Relaxed crystal structures

Hg7Zn8MnSe8S8 (R3m), relaxed in r2SCAN+rVV10:
{"group": "R3m", "cell": {"a": 8.107, "c": 39.901}, "sites": [["Mn", "3a", 0, 0, 0.0019], ["Hg", "9b", 0.4992, 0.5008, 0], ["Hg", "3a", 0, 0, 0.4998], ["Hg", "9b", 0.4998, 0.5002, 0.4999], ["Zn", "3a", 0, 0, 0.2486], ["Zn", "9b", 0.5023, 0.4977, 0.2491], ["Zn", "3a", 0, 0, 0.7486], ["Zn", "9b", 0.4995, 0.5005, 0.7477], ["Se", "3a", 0, 0, 0.4335], ["Se", "9b", 0.5001, 0.4999, 0.4342], ["Se", "3a", 0, 0, 0.9377], ["Se", "9b", 0.5, 0.5, 0.9343], ["S", "3a", 0, 0, 0.1909], ["S", "9b", 0.5002, 0.4998, 0.1913], ["S", "3a", 0, 0, 0.691], ["S", "9b", 0.4933, 0.5067, 0.6897]]}

EuHg7Zn8Se8S8 (R3m), relaxed in r2SCAN+rVV10:
{"group": "R3m", "cell": {"a": 8.156, "c": 40.627}, "sites": [["Eu", "3a", 0, 0, -0.0009], ["Hg", "9b", 0.5004, 0.4996, -0.0005], ["Hg", "3a", 0, 0, 0.5001], ["Hg", "9b", 0.5003, 0.4997, 0.5], ["Zn", "3a", 0, 0, 0.2483], ["Zn", "9b", 0.4985, 0.5015, 0.2467], ["Zn", "3a", 0, 0, 0.7486], ["Zn", "9b", 0.5018, 0.4982, 0.7501], ["Se", "3a", 0, 0, 0.4361], ["Se", "9b", 0.4998, 0.5002, 0.4349], ["Se", "3a", 0, 0, 0.9285], ["Se", "9b", 0.5005, 0.4995, 0.9343], ["S", "3a", 0, 0, 0.1913], ["S", "9b", 0.499, 0.501, 0.1901], ["S", "3a", 0, 0, 0.6914], ["S", "9b", 0.5082, 0.4918, 0.6934]]}

EuHg7Zn8Se8S8 (R3m), relaxed in HSEsol:
{"group": "R3m", "cell": {"a": 8.145, "c": 40.278}, "sites": [["Eu", "3a", 0, 0, -0.0018], ["Hg", "9b", 0.4999, 0.5001, 0.0003], ["Hg", "3a", 0, 0, 0.5001], ["Hg", "9b", 0.5001, 0.4999, 0.5005], ["Zn", "3a", 0, 0, 0.2485], ["Zn", "9b", 0.4979, 0.5021, 0.2466], ["Zn", "3a", 0, 0, 0.7486], ["Zn", "9b", 0.5017, 0.4983, 0.7501], ["Se", "3a", 0, 0, 0.4361], ["Se", "9b", 0.4999, 0.5001, 0.4352], ["Se", "3a", 0, 0, 0.927], ["Se", "9b", 0.5005, 0.4995, 0.9348], ["S", "3a", 0, 0, 0.1908], ["S", "9b", 0.4986, 0.5014, 0.1894], ["S", "3a", 0, 0, 0.6907], ["S", "9b", 0.509, 0.491, 0.693]]}

GdCuHg6Zn8Se8S8 (Cm), relaxed in r2SCAN+rVV10:
{"group": "Cm", "cell": {"a": 14.045, "b": 8.094, "c": 14.121, "beta": 109.49}, "sites": [["Gd", "2a", -0.0003, 0, 0.0054], ["Cu", "2a", 0.502, 0, 0.0059], ["Hg", "4b", 0.2539, 0.269, 0.0019], ["Hg", "2a", 0, 0, 0.4993], ["Hg", "2a", 0.5004, 0, 0.5019], ["Hg", "4b", 0.2502, 0.2469, 0.5], ["S", "2a", 0.197, 0, 0.0722], ["S", "2a", 0.6738, 0, 0.068], ["S", "4b", 0.4442, 0.225, 0.07], ["S", "2a", 0.1916, 0, 0.5759], ["S", "2a", 0.6909, 0, 0.5709], ["S", "4b", 0.4412, 0.2496, 0.5741], ["Zn", "2a", 0.2492, 0, 0.2464], ["Zn", "2a", 0.7457, 0, 0.2408], ["Zn", "4b", 0.4972, 0.2467, 0.2439], ["Zn", "2a", 0.2559, 0, 0.7502], ["Zn", "2a", 0.7452, 0, 0.7432], ["Zn", "4b", 0.4976, 0.2383, 0.7474], ["Se", "2a", 0.4343, 0, 0.305], ["Se", "2a", 0.9326, 0, 0.2998], ["Se", "4b", 0.1837, 0.2501, 0.3026], ["Se", "2a", 0.4405, 0, 0.8207], ["Se", "2a", 0.9326, 0, 0.7973], ["Se", "4b", 0.1846, 0.2496, 0.8036]]}

GdHg8Zn7PSe8S7 (R3m), relaxed in r2SCAN+rVV10:
{"group": "R3m", "cell": {"a": 8.314, "c": 39.137}, "sites": [["Hg", "3a", 0, 0, 0], ["Hg", "9b", 0.5063, 0.4937, 0.0022], ["Hg", "3a", 0, 0, 0.5026], ["Hg", "9b", 0.5189, 0.4811, 0.5025], ["Gd", "3a", 0, 0, 0.2681], ["Zn", "9b", 0.5045, 0.4955, 0.2434], ["Zn", "3a", 0, 0, 0.7538], ["Zn", "9b", 0.5005, 0.4995, 0.7487], ["Se", "3a", 0, 0, 0.4328], ["Se", "9b", 0.5017, 0.4983, 0.4339], ["Se", "3a", 0, 0, 0.932], ["Se", "9b", 0.5215, 0.4785, 0.9341], ["P", "3a", 0, 0, 0.199], ["S", "9b", 0.5033, 0.4967, 0.1858], ["S", "3a", 0, 0, 0.6939], ["S", "9b", 0.5006, 0.4994, 0.6885]]}

GdHg7Zn8PSe8S7 (Cm), relaxed in r2SCAN+rVV10:
{"group": "Cm", "cell": {"a": 13.605, "b": 8.285, "c": 14.21, "beta": 109.81}, "sites": [["Gd", "2a", -0.1148, 0, -0.0283], ["Hg", "2a", 0.5105, 0, 0.0013], ["Hg", "4b", 0.2193, 0.1941, 0.0164], ["Hg", "2a", -0.002, 0, 0.4996], ["Hg", "2a", 0.4772, 0, 0.4889], ["Hg", "4b", 0.2462, 0.2505, 0.5009], ["P", "2a", 0.1123, 0, 0.0627], ["S", "2a", 0.7095, 0, 0.0697], ["S", "4b", 0.4239, 0.2247, 0.0725], ["S", "2a", 0.1971, 0, 0.5779], ["S", "2a", 0.6798, 0, 0.562], ["S", "4b", 0.4452, 0.2514, 0.575], ["Zn", "2a", 0.2148, 0, 0.2316], ["Zn", "2a", 0.7453, 0, 0.2428], ["Zn", "4b", 0.4885, 0.2408, 0.2459], ["Zn", "2a", 0.2591, 0, 0.751], ["Zn", "2a", 0.7524, 0, 0.7289], ["Zn", "4b", 0.5135, 0.2475, 0.7476], ["Se", "2a", 0.4114, 0, 0.2954], ["Se", "2a", 0.9362, 0, 0.304], ["Se", "4b", 0.1786, 0.2582, 0.3039], ["Se", "2a", 0.4503, 0, 0.8052], ["Se", "2a", 0.945, 0, 0.7977], ["Se", "4b", 0.2062, 0.2569, 0.8133]]}

GdCuHg7Zn7Se8S8 (Cm), relaxed in r2SCAN+rVV10:
{"group": "Cm", "cell": {"a": 14.169, "b": 8.158, "c": 14.114, "beta": 109.35}, "sites": [["Hg", "2a", 0, 0, 0], ["Cu", "2a", 0.506, 0, 0.0035], ["Hg", "4b", 0.2662, 0.2631, 0.0165], ["Hg", "2a", -0.0145, 0, 0.4791], ["Hg", "2a", 0.5006, 0, 0.4898], ["Hg", "4b", 0.2546, 0.2613, 0.4871], ["S", "2a", 0.1925, 0, 0.0621], ["S", "2a", 0.6754, 0, 0.058], ["S", "4b", 0.4502, 0.2294, 0.058], ["S", "2a", 0.1801, 0, 0.5374], ["S", "2a", 0.6919, 0, 0.566], ["S", "4b", 0.4437, 0.2494, 0.5671], ["Zn", "2a", 0.2499, 0, 0.2342], ["Zn", "2a", 0.7454, 0, 0.2293], ["Zn", "4b", 0.5003, 0.2465, 0.231], ["Gd", "2a", 0.2536, 0, 0.7325], ["Zn", "2a", 0.7519, 0, 0.74], ["Zn", "4b", 0.501, 0.2475, 0.7425], ["Se", "2a", 0.436, 0, 0.2932], ["Se", "2a", 0.9315, 0, 0.2833], ["Se", "4b", 0.1859, 0.2509, 0.2914], ["Se", "2a", 0.4571, 0, 0.8174], ["Se", "2a", 0.9367, 0, 0.7971], ["Se", "4b", 0.185, 0.2663, 0.807]]}

GdCuHg7Zn7Se8S8 (Cm), relaxed in r2SCANh:
{"group": "Cm", "cell": {"a": 14.228, "b": 8.198, "c": 14.17, "beta": 109.44}, "sites": [["Hg", "2a", 0, 0, 0], ["Cu", "2a", 0.5063, 0, 0.0049], ["Hg", "4b", 0.2652, 0.2625, 0.0162], ["Hg", "2a", -0.0111, 0, 0.4812], ["Hg", "2a", 0.501, 0, 0.4907], ["Hg", "4b", 0.2547, 0.2611, 0.4869], ["S", "2a", 0.1924, 0, 0.0625], ["S", "2a", 0.6771, 0, 0.0592], ["S", "4b", 0.4491, 0.2317, 0.0584], ["S", "2a", 0.1831, 0, 0.5401], ["S", "2a", 0.6924, 0, 0.5651], ["S", "4b", 0.4438, 0.2499, 0.5662], ["Zn", "2a", 0.2503, 0, 0.2348], ["Zn", "2a", 0.7463, 0, 0.2305], ["Zn", "4b", 0.5002, 0.2469, 0.2313], ["Gd", "2a", 0.2539, 0, 0.7352], ["Zn", "2a", 0.7524, 0, 0.7394], ["Zn", "4b", 0.5008, 0.2471, 0.7418], ["Se", "2a", 0.4365, 0, 0.2941], ["Se", "2a", 0.9326, 0, 0.2857], ["Se", "4b", 0.1861, 0.2508, 0.2919], ["Se", "2a", 0.4571, 0, 0.8167], ["Se", "2a", 0.9373, 0, 0.7972], ["Se", "4b", 0.1849, 0.2676, 0.8068]]}

CuHg6Zn8CmSe8S8 (Cm), relaxed in r2SCAN+rVV10:
{"group": "Cm", "cell": {"a": 14.046, "b": 8.101, "c": 14.136, "beta": 109.51}, "sites": [["Cm", "2a", -0.0007, 0, 0.0048], ["Cu", "2a", 0.5021, 0, 0.0059], ["Hg", "4b", 0.2539, 0.2692, 0.0018], ["Hg", "2a", -0.0001, 0, 0.4993], ["Hg", "2a", 0.5004, 0, 0.5017], ["Hg", "4b", 0.2502, 0.2469, 0.5], ["S", "2a", 0.1981, 0, 0.0728], ["S", "2a", 0.6738, 0, 0.068], ["S", "4b", 0.4439, 0.2232, 0.0708], ["S", "2a", 0.1917, 0, 0.5759], ["S", "2a", 0.6908, 0, 0.5706], ["S", "4b", 0.4413, 0.2494, 0.5737], ["Zn", "2a", 0.2492, 0, 0.2467], ["Zn", "2a", 0.7456, 0, 0.2408], ["Zn", "4b", 0.4971, 0.2465, 0.2443], ["Zn", "2a", 0.2561, 0, 0.7501], ["Zn", "2a", 0.7452, 0, 0.7427], ["Zn", "4b", 0.4979, 0.2379, 0.7469], ["Se", "2a", 0.4342, 0, 0.3053], ["Se", "2a", 0.9326, 0, 0.2998], ["Se", "4b", 0.1836, 0.2501, 0.3026], ["Se", "2a", 0.4408, 0, 0.8207], ["Se", "2a", 0.9324, 0, 0.795], ["Se", "4b", 0.1849, 0.2498, 0.8036]]}

LiGdHg7Zn7Se8S8 (Cm), relaxed in r2SCAN+rVV10:
{"group": "Cm", "cell": {"a": 14.169, "b": 8.178, "c": 14.208, "beta": 109.52}, "sites": [["Hg", "2a", 0, 0, 0], ["Li", "2a", 0.5029, 0, -0.0038], ["Hg", "4b", 0.2665, 0.2617, 0.019], ["Hg", "2a", -0.0088, 0, 0.4809], ["Hg", "2a", 0.5025, 0, 0.4906], ["Hg", "4b", 0.2578, 0.2643, 0.4878], ["S", "2a", 0.1933, 0, 0.0647], ["S", "2a", 0.6801, 0, 0.0616], ["S", "4b", 0.4501, 0.2362, 0.0623], ["S", "2a", 0.185, 0, 0.5371], ["S", "2a", 0.6946, 0, 0.568], ["S", "4b", 0.4473, 0.2511, 0.5672], ["Zn", "2a", 0.2517, 0, 0.2365], ["Zn", "2a", 0.7476, 0, 0.2316], ["Zn", "4b", 0.5019, 0.2485, 0.2337], ["Gd", "2a", 0.2483, 0, 0.7311], ["Zn", "2a", 0.7539, 0, 0.7415], ["Zn", "4b", 0.5022, 0.2483, 0.7411], ["Se", "2a", 0.4382, 0, 0.295], ["Se", "2a", 0.9338, 0, 0.2871], ["Se", "4b", 0.188, 0.2511, 0.2934], ["Se", "2a", 0.4519, 0, 0.8074], ["Se", "2a", 0.9392, 0, 0.7981], ["Se", "4b", 0.1865, 0.2683, 0.8095]]}

LiGdHg7Zn7Se8S8 (Cm), relaxed in r2SCAN+rVV10:
{"group": "Cm", "cell": {"a": 13.712, "b": 8.219, "c": 14.244, "beta": 110.1}, "sites": [["Gd", "2a", -0.1134, 0, -0.0342], ["Hg", "2a", 0.5068, 0, -0.0025], ["Hg", "4b", 0.2186, 0.2007, 0.0002], ["Hg", "2a", 0.0016, 0, 0.5033], ["Hg", "2a", 0.4834, 0, 0.4852], ["Hg", "4b", 0.2482, 0.2548, 0.5026], ["S", "2a", 0.1254, 0, 0.0661], ["S", "2a", 0.7052, 0, 0.0685], ["S", "4b", 0.4247, 0.2275, 0.0716], ["S", "2a", 0.1988, 0, 0.5782], ["S", "2a", 0.6789, 0, 0.5584], ["S", "4b", 0.4456, 0.2483, 0.5732], ["Zn", "2a", 0.2233, 0, 0.2381], ["Zn", "2a", 0.7455, 0, 0.2419], ["Zn", "4b", 0.4902, 0.2457, 0.2451], ["Zn", "2a", 0.2589, 0, 0.7519], ["Li", "2a", 0.7555, 0, 0.7263], ["Zn", "4b", 0.5132, 0.2502, 0.7459], ["Se", "2a", 0.4144, 0, 0.2917], ["Se", "2a", 0.9356, 0, 0.3052], ["Se", "4b", 0.1792, 0.2561, 0.302], ["Se", "2a", 0.4494, 0, 0.8029], ["Se", "2a", 0.9508, 0, 0.8006], ["Se", "4b", 0.2057, 0.255, 0.8139]]}
